Relaxed point defects in W2SeS3 (Cmce)

Each is one defect in a periodic cell, named by the atoms that it adds and removes. Nearby atoms may have rearranged, and its site needn't be the most stable one. Unless it was free, the lattice is the bulk crystal's, which may come from another functional.

One interstitial H atom (HS36Se12W24, charge -1), loosely relaxed in r2SCAN+rVV10:
73
Lattice="9.5971 -5.5424 0 -9.5971 -5.5424 0 0 0 -12.7107" pbc="T T T"
Se -3.173 -7.413 -11.233
Se 3.226 -7.409 -11.243
Se 0.028 -1.87 -11.235
S -7.964 -4.635 -11.069
S -4.777 -4.636 -11.068
S -1.568 -4.635 -11.068
S 1.617 -4.633 -11.063
S 4.835 -4.633 -11.064
S 8.021 -4.634 -11.068
S -6.37 -7.404 -11.033
S 0.026 -7.408 -11.039
S -3.171 -1.866 -11.04
W 0.028 -9.272 -9.514
W -7.97 -6.469 -9.512
W -4.772 -6.469 -9.51
W -1.572 -6.469 -9.513
W 1.628 -6.469 -9.517
W 4.824 -6.469 -9.519
W -6.37 -3.726 -9.509
W -3.173 -3.73 -9.514
W 0.025 -3.727 -9.505
W 3.226 -3.73 -9.513
W 6.429 -3.728 -9.504
W -1.573 -0.925 -9.514
S -1.564 -10.179 -7.954
S -3.17 -7.405 -7.984
S 3.227 -7.403 -7.988
S -7.975 -4.635 -7.957
S -4.766 -4.634 -7.955
S -1.58 -4.635 -7.955
S 1.631 -4.637 -7.955
S 4.821 -4.638 -7.956
S 0.025 -1.861 -7.985
Se 0.029 -7.411 -7.794
Se -3.174 -1.868 -7.795
Se 3.226 -1.87 -7.789
Se -6.379 -3.699 -4.902
Se 0.029 -3.707 -4.89
Se 6.41 -3.707 -4.891
S -4.757 -6.468 -4.766
S 1.594 -0.924 -4.77
S 0.012 -9.251 -4.706
S -1.583 -6.479 -4.739
S 1.625 -6.47 -4.724
S 4.808 -6.47 -4.729
S -3.171 -3.707 -4.707
S 3.217 -3.729 -4.707
S -1.577 -0.94 -4.738
W -6.383 -7.377 -3.269
W -3.187 -7.381 -3.187
W 0.015 -7.388 -3.184
W 3.216 -7.388 -3.174
W -7.981 -4.653 -3.189
W -4.777 -4.652 -3.19
W -1.575 -4.651 -3.178
W 8.013 -4.651 -3.178
W -3.18 -1.846 -3.185
W 0.03 -1.838 -3.187
W 1.643 -4.649 -3.141
W 4.794 -4.648 -3.146
S -3.176 -9.245 -1.654
S -4.814 -6.508 -1.65
S -6.378 -3.723 -1.663
S 0.016 -3.702 -1.652
S -1.583 -6.484 -1.626
S 1.612 -6.494 -1.614
S 4.819 -6.49 -1.624
S 1.652 -0.964 -1.645
S -1.578 -0.943 -1.627
Se 0.023 -9.254 -1.462
Se -3.181 -3.712 -1.463
Se 3.22 -3.813 -1.321
H 3.222 -5.107 -0.323

One interstitial H atom (HS96Se32W64, charge +1), relaxed in r2SCAN+rVV10:
193
Lattice="0 11.0849 -12.7107 0 11.0849 12.7107 12.7962 11.0849 0" pbc="T T T"
Se 3.223 14.751 -11.255
S 1.622 11.978 -11.097
S 8.009 17.518 -11.089
S 9.609 20.285 -11.062
W 1.607 10.147 -9.536
W 0.032 12.879 -9.539
W 3.21 12.894 -9.534
W 4.819 15.69 -9.534
W 8.014 15.685 -9.533
W 6.418 18.432 -9.532
W 9.611 18.427 -9.535
W 11.21 21.211 -9.534
S 0.016 9.201 -8.007
S 1.612 11.977 -7.975
S 4.814 11.982 -7.981
S 3.222 14.755 -8.006
S 4.814 17.524 -7.979
S 8.018 17.517 -7.978
S 11.207 17.516 -7.979
S 6.417 20.295 -8.007
S 11.219 23.031 -7.963
Se 6.415 14.746 -7.813
Se 0.04 14.761 -7.802
Se 9.61 20.279 -7.812
Se 0.001 7.397 -4.895
Se 3.2 12.94 -4.895
Se 9.598 12.94 -4.896
Se 6.399 18.483 -4.896
Se 9.598 24.025 -4.894
S 3.2 7.392 -4.704
S 1.596 10.165 -4.732
S 4.804 10.165 -4.732
S 0.001 12.934 -4.703
S 6.398 12.934 -4.704
S 1.605 15.708 -4.731
S 4.795 15.708 -4.732
S 8.002 15.708 -4.732
S 11.193 15.708 -4.732
S 3.2 18.477 -4.704
S 9.597 18.477 -4.703
S 7.994 21.25 -4.732
S 11.202 21.25 -4.731
S 4.804 21.25 -4.732
S 11.193 26.793 -4.732
W 0.001 3.713 -3.18
W 1.6 6.457 -3.178
W 0.001 9.255 -3.176
W 3.2 9.255 -3.179
W 6.398 9.255 -3.177
W 1.6 11.999 -3.178
W 4.799 11.998 -3.178
W 7.998 11.999 -3.178
W 0.001 14.797 -3.179
W 3.2 14.797 -3.176
W 6.398 14.797 -3.179
W 9.597 14.798 -3.177
W 1.6 17.542 -3.178
W 4.799 17.542 -3.178
W 7.998 17.542 -3.178
W 11.197 17.542 -3.178
W 3.2 20.34 -3.18
W 6.398 20.34 -3.176
W 9.597 20.34 -3.179
W 4.799 23.084 -3.178
W 7.998 23.084 -3.178
W 11.197 23.084 -3.177
W 9.597 25.883 -3.176
W 11.197 28.627 -3.178
S 0.001 7.392 -1.652
S 6.398 7.392 -1.652
S 3.199 12.934 -1.652
S 9.597 12.934 -1.653
S 0 18.477 -1.653
S 6.398 18.477 -1.652
S 9.597 24.019 -1.652
S 1.596 4.623 -1.624
S 1.604 10.165 -1.624
S 4.794 10.165 -1.624
S 8.002 10.165 -1.624
S 1.595 15.708 -1.624
S 4.803 15.708 -1.624
S 7.993 15.708 -1.624
S 11.201 15.708 -1.624
S 1.604 21.25 -1.625
S 4.794 21.25 -1.624
S 8.002 21.25 -1.624
S 11.193 21.25 -1.623
S 7.993 26.793 -1.624
S 11.201 26.793 -1.624
Se 0 1.855 -1.462
Se 3.2 7.398 -1.46
Se 0 12.94 -1.46
Se 6.398 12.94 -1.461
Se 3.199 18.482 -1.46
Se 9.597 18.483 -1.461
Se 6.398 24.025 -1.46
Se 9.584 14.762 1.446
Se 0.017 9.205 1.459
Se 6.417 9.205 1.459
Se 3.21 14.746 1.456
Se 0.015 20.28 1.454
Se 6.406 20.293 1.456
Se 9.612 25.828 1.457
S 0.046 3.689 1.631
S 1.618 6.445 1.622
S 4.823 6.44 1.622
S 11.203 11.947 1.607
S 1.62 11.978 1.623
S 4.811 11.982 1.624
S 8.013 11.978 1.619
S 6.403 14.756 1.649
S 1.607 17.517 1.621
S 4.811 17.524 1.621
S 7.998 17.53 1.62
S 11.216 17.529 1.618
S 3.209 20.295 1.65
S 4.806 23.066 1.622
S 8.015 23.064 1.622
S 11.206 23.061 1.623
S 6.416 25.837 1.65
S 11.215 28.601 1.621
S 3.22 9.214 1.65
S 0.013 14.748 1.65
S 9.609 20.294 1.652
W 1.63 4.614 3.178
W 0.017 7.344 3.179
W 3.221 7.352 3.176
W 1.618 10.144 3.177
W 4.818 10.148 3.178
W 8.018 10.147 3.178
W 0.014 12.886 3.175
W 3.214 12.891 3.178
W 6.415 12.894 3.177
W 9.593 12.88 3.181
H 11.21 13.835 3.177
W 1.612 15.685 3.177
W 4.806 15.69 3.177
W 7.994 15.7 3.177
W 11.211 15.711 3.177
W 0.014 18.428 3.177
W 3.207 18.433 3.175
W 6.404 18.437 3.178
W 9.607 18.429 3.175
W 4.807 21.233 3.176
W 8.007 21.229 3.176
W 11.21 21.227 3.177
W 6.411 23.975 3.175
W 9.611 23.971 3.178
W 11.211 26.769 3.177
S 1.627 6.445 4.734
S 0.017 9.21 4.702
S 1.61 11.978 4.731
S 4.819 11.982 4.732
S 8.003 11.978 4.739
S 3.209 14.752 4.705
S 9.579 14.774 4.724
S 1.616 17.518 4.732
S 4.801 17.524 4.731
S 8.006 17.531 4.733
S 11.205 17.529 4.736
S 6.405 20.299 4.704
S 8.005 23.063 4.731
S 11.215 23.061 4.731
S 9.612 25.833 4.704
Se 3.218 9.208 4.898
Se 0.013 14.743 4.897
Se 6.401 14.751 4.898
Se 3.208 20.29 4.895
Se 9.608 20.29 4.895
Se 0.001 7.398 7.815
Se 3.2 12.94 7.815
Se 6.398 18.483 7.815
S 1.596 10.165 7.978
S 0 12.935 8.007
S 6.398 12.934 8.007
S 1.605 15.708 7.979
S 4.795 15.708 7.978
S 8.002 15.708 7.979
S 9.597 18.477 8.007
S 7.994 21.25 7.978
S 11.201 21.25 7.978
W 0.001 9.255 9.534
W 1.6 11.999 9.532
W 3.2 14.797 9.534
W 6.398 14.797 9.531
W 4.799 17.542 9.532
W 7.998 17.542 9.533
W 9.597 20.34 9.531
W 11.197 23.084 9.533
S 3.2 12.934 11.058
S 4.804 15.708 11.086
S 11.192 21.249 11.086
Se 9.597 18.482 11.25

One interstitial H atom (HS96Se32W64, atomic moments summing to 0.9 μB), relaxed in r2SCAN+rVV10:
193
Lattice="0 11.0849 -12.7107 0 11.0849 12.7107 12.7962 11.0849 0" pbc="T T T"
Se 3.207 14.746 -11.252
S 1.621 11.969 -11.104
S 8.001 17.513 -11.088
S 9.603 20.274 -11.062
W 1.607 10.145 -9.535
W 0.018 12.833 -9.538
W 3.202 12.885 -9.533
W 4.808 15.685 -9.534
W 8.006 15.681 -9.533
W 6.409 18.426 -9.531
W 9.606 18.417 -9.535
W 11.208 21.194 -9.533
S 0.017 9.189 -8.006
S 1.61 11.971 -7.968
S 4.81 11.978 -7.982
S 3.207 14.75 -8.008
S 4.802 17.519 -7.98
S 8.01 17.512 -7.978
S 11.204 17.512 -7.978
S 6.412 20.29 -8.008
S 11.217 23.007 -7.961
Se 0.021 14.749 -7.81
Se 6.406 14.744 -7.814
Se 9.604 20.268 -7.812
Se 0 7.397 -4.896
Se 3.2 12.94 -4.897
Se 9.598 12.94 -4.896
Se 6.399 18.482 -4.896
Se 9.599 24.025 -4.895
S 3.199 7.392 -4.704
S 1.595 10.165 -4.732
S 4.804 10.166 -4.732
S 0 12.935 -4.703
S 6.399 12.934 -4.704
S 1.605 15.708 -4.733
S 4.794 15.707 -4.732
S 8.002 15.707 -4.732
S 11.192 15.708 -4.732
S 3.199 18.477 -4.703
S 9.598 18.476 -4.704
S 4.803 21.25 -4.732
S 7.994 21.25 -4.732
S 11.201 21.249 -4.732
S 11.193 26.792 -4.733
W 0 3.714 -3.179
W 1.599 6.456 -3.178
W 0 9.254 -3.177
W 3.199 9.255 -3.179
W 6.398 9.255 -3.176
W 1.6 11.999 -3.178
W 4.799 11.999 -3.178
W 7.998 11.999 -3.178
W 0.001 14.798 -3.179
W 3.199 14.796 -3.176
W 6.398 14.796 -3.179
W 9.597 14.798 -3.176
W 1.599 17.541 -3.177
W 4.799 17.541 -3.178
W 7.998 17.541 -3.178
W 11.196 17.541 -3.177
W 3.199 20.34 -3.179
W 6.398 20.34 -3.177
W 9.597 20.339 -3.179
W 4.799 23.084 -3.178
W 7.998 23.084 -3.178
W 11.198 23.082 -3.177
W 9.597 25.883 -3.176
W 11.197 28.626 -3.179
S 0 7.392 -1.651
S 6.398 7.392 -1.652
S 3.199 12.934 -1.651
S 9.597 12.935 -1.652
S -0.001 18.476 -1.652
S 6.398 18.477 -1.652
S 9.598 24.02 -1.653
S 1.595 4.623 -1.623
S 1.604 10.165 -1.624
S 4.794 10.165 -1.623
S 8.002 10.165 -1.624
S 1.595 15.707 -1.623
S 4.803 15.707 -1.624
S 7.993 15.708 -1.622
S 11.201 15.708 -1.623
S 4.794 21.25 -1.623
S 11.192 21.249 -1.623
S 1.604 21.25 -1.624
S 8.002 21.25 -1.624
S 7.993 26.792 -1.623
S 11.201 26.793 -1.624
Se -0.001 1.856 -1.46
Se 3.199 7.398 -1.459
Se 0 12.94 -1.459
Se 6.398 12.94 -1.458
Se 3.199 18.482 -1.459
Se 9.597 18.482 -1.458
Se 6.398 24.024 -1.46
Se 0.014 9.213 1.461
Se 6.412 9.2 1.461
Se 3.214 14.744 1.457
Se 9.598 14.75 1.453
Se 0.016 20.268 1.455
Se 6.408 20.291 1.457
Se 9.608 25.829 1.458
S 0.023 3.676 1.644
S 1.606 6.441 1.624
S 4.812 6.435 1.624
S 11.198 11.923 1.605
S 1.618 11.982 1.622
S 4.809 11.978 1.625
S 8.012 11.972 1.613
S 1.61 17.512 1.622
S 4.818 17.519 1.623
S 8.006 17.526 1.624
S 11.211 17.564 1.585
S 4.802 23.062 1.624
S 8.011 23.068 1.62
S 11.204 23.067 1.621
S 6.407 25.835 1.65
S 11.212 28.597 1.621
S 3.212 9.212 1.652
S 0.013 14.749 1.651
S 6.413 14.751 1.652
S 3.208 20.289 1.652
S 9.607 20.303 1.653
W 1.616 4.612 3.178
W 3.208 7.35 3.176
W 0.002 7.354 3.178
W 4.813 10.143 3.178
W 8.013 10.145 3.178
W 1.616 10.153 3.178
W 9.603 12.836 3.182
W 0.013 12.888 3.176
W 3.213 12.889 3.179
W 6.417 12.886 3.177
H 11.21 13.873 3.178
W 1.614 15.681 3.177
W 4.811 15.685 3.177
W 8.004 15.698 3.178
W 11.206 15.798 3.178
W 0.014 18.417 3.178
W 3.211 18.426 3.175
W 6.411 18.435 3.179
W 9.617 18.439 3.177
W 4.806 21.228 3.177
W 8.003 21.238 3.176
W 11.208 21.237 3.177
W 6.407 23.974 3.175
W 9.607 23.973 3.178
W 11.208 26.768 3.177
S 1.614 6.44 4.731
S 0.013 9.218 4.702
S 1.608 11.982 4.734
S 4.817 11.978 4.731
S 8 11.97 4.745
S 3.213 14.75 4.705
S 9.595 14.761 4.713
S 1.618 17.513 4.732
S 4.808 17.52 4.731
S 8.013 17.526 4.732
S 6.408 20.297 4.703
S 8.002 23.067 4.733
S 11.212 23.067 4.733
S 9.608 25.834 4.703
S 11.205 17.564 4.77
Se 3.211 9.206 4.897
Se 0.012 14.744 4.896
Se 6.412 14.746 4.896
Se 3.208 20.285 4.894
Se 9.605 20.298 4.894
Se 0.001 7.398 7.813
Se 3.199 12.94 7.815
Se 6.399 18.483 7.814
S 1.595 10.165 7.979
S 0 12.935 8.008
S 6.398 12.935 8.007
S 1.605 15.708 7.978
S 4.794 15.708 7.979
S 8.002 15.708 7.978
S 9.597 18.477 8.006
S 7.994 21.25 7.979
S 11.202 21.25 7.978
W 0 9.254 9.535
W 1.6 11.999 9.533
W 3.199 14.797 9.534
W 6.398 14.797 9.532
W 4.799 17.542 9.533
W 7.998 17.541 9.533
W 9.598 20.339 9.532
W 11.196 23.083 9.533
S 3.199 12.935 11.059
S 4.803 15.708 11.087
S 11.192 21.249 11.088
Se 9.598 18.482 11.251
